Trigonal CsScC2S6 from first principles

This crystal was built from CsAlC2O6 (R-3; itself a constructed crystal) by replacing O by S, then replacing Al by Sc.

How was it computed?
r2SCAN: meta-GGA DFT (our DFT code), gave the structure
HSE06: hybrid DFT (our DFT code), at the r2SCAN geometry
PBEsol: plane-wave DFT (our DFT code), relaxed for itself
PET-OMat-S: machine-learned potential, relaxed for itself

Computing times, on virtual CPUs of a shared AMD EPYC server
Method | k-points | One run
r2SCAN (our DFT code) | 5×5×5 | 44 s on 1 CPU
PBEsol (our DFT code) | 5×5×5 | 26 s on 1 CPU
mBJ (VASP) | 5×5×5 | not given
TASK (VASP) | 5×5×5 | not given
HSE12s (VASP) | 3×3×3 | not given
HSE06 (our DFT code) | 3×3×3 | 45 s on 1 CPU
PET-OMat-S | n/a | under 1 s on 1 CPU
One run is the wall time to compute the 10-atom cell from scratch, at fixed geometry with those k-points, plus any analysis of its bands, orbitals and charges, which differs between methods.

The formation energy's elemental references include diamond-cubic C and the S8 molecule.

Where are the atoms?
The crystal is trigonal, R-3 (No. 148, hexagonal axes), with a = 5.982 Å, c = 25.746 Å. Its sites are C 6c (0, 0, 0.2235); S 18f (0.0053, 0.2889, 0.2254); Sc 3b (0, 0, 1/2); Cs 3a (0, 0, 0). Cs has 6 S at 3.53 Å; Sc has 6 S at 2.61 Å; C has 3 S at 1.71 Å.

What is known of its stability?
At 0 K, r2SCAN finds a vibration that is very soft or unstable.

What does the calculation predict?
Band gap (eV): r2SCAN gives 1.24, HSE06 gives 1.97, PBEsol gives 0.96
Formation energy (eV/atom): r2SCAN gives −0.598, PBEsol gives −0.473, PET-OMat-S gives −0.467
Volume per atom (Å³): r2SCAN gives 26.60, PBEsol gives 25.52, PET-OMat-S gives 27.07
Bulk modulus (GPa): PBEsol gives 25, PET-OMat-S gives 21
Harmonic-mean electron mass (m_e): r2SCAN gives 0.746, PBEsol gives 0.687
Harmonic-mean hole mass (m_e): PBEsol gives 1.21
Mean electronic permittivity: r2SCAN gives 4.70

In r2SCAN the gap is indirect; the valence edge is mainly S p; the conduction edge is mainly C p and Sc d.